Relaxed crystal structures

Cs2WSe4 (Fd-3m), relaxed in r2SCAN:
{"group": "Fd-3m", "origin": 2, "cell": {"a": 13.234}, "sites": [["Cs", "16d", 0.5, 0.5, 0.5], ["W", "8a", 0.125, 0.125, 0.125], ["Se", "32e", 0.2262, 0.2262, 0.2262]]}

Cs2GeSe4 (C2/m), relaxed in r2SCAN:
{"group": "C2/m", "cell": {"a": 15.491, "b": 7.744, "c": 10.263, "beta": 121.88}, "sites": [["Cs", "4i", 0.5904, 0, 0.3556], ["Cs", "4i", 0.8401, 0, 0.2119], ["Ge", "4i", 0.1575, 0, 0.2044], ["Se", "4i", 0.1257, 0, 0.3979], ["Se", "4i", 0.3156, 0, 0.2334], ["Se", "8j", 0.0861, 0.2473, 0.0349]]}

Cs2WSe4 (I41/a), relaxed in r2SCAN:
{"group": "I4_1/a", "origin": 1, "cell": {"a": 8.758, "c": 20.876}, "sites": [["Cs", "8e", 0, 0, 0.214], ["W", "4a", 0, 0, 0], ["Se", "16f", 0.1774, 0.1242, 0.0641]]}

Cs2WSe4 (Fd-3m), relaxed in r2SCAN:
{"group": "Fd-3m", "origin": 2, "cell": {"a": 18.258}, "sites": [["Cs", "16c", 0, 0, 0], ["W", "8a", 0.125, 0.125, 0.125], ["Se", "32e", 0.1984, 0.1984, 0.1984]]}

Cs2MoSe4 (I41/a), relaxed in r2SCAN:
{"group": "I4_1/a", "origin": 1, "cell": {"a": 8.751, "c": 20.76}, "sites": [["Cs", "8e", 0, 0, 0.2149], ["Mo", "4a", 0, 0, 0], ["Se", "16f", 0.1765, 0.1251, 0.0644]]}

K2WSe4 (Fd-3m), relaxed in r2SCAN:
{"group": "Fd-3m", "origin": 2, "cell": {"a": 16.536}, "sites": [["K", "16c", 0, 0, 0], ["W", "8a", 0.125, 0.125, 0.125], ["Se", "32e", 0.2061, 0.2061, 0.2061]]}
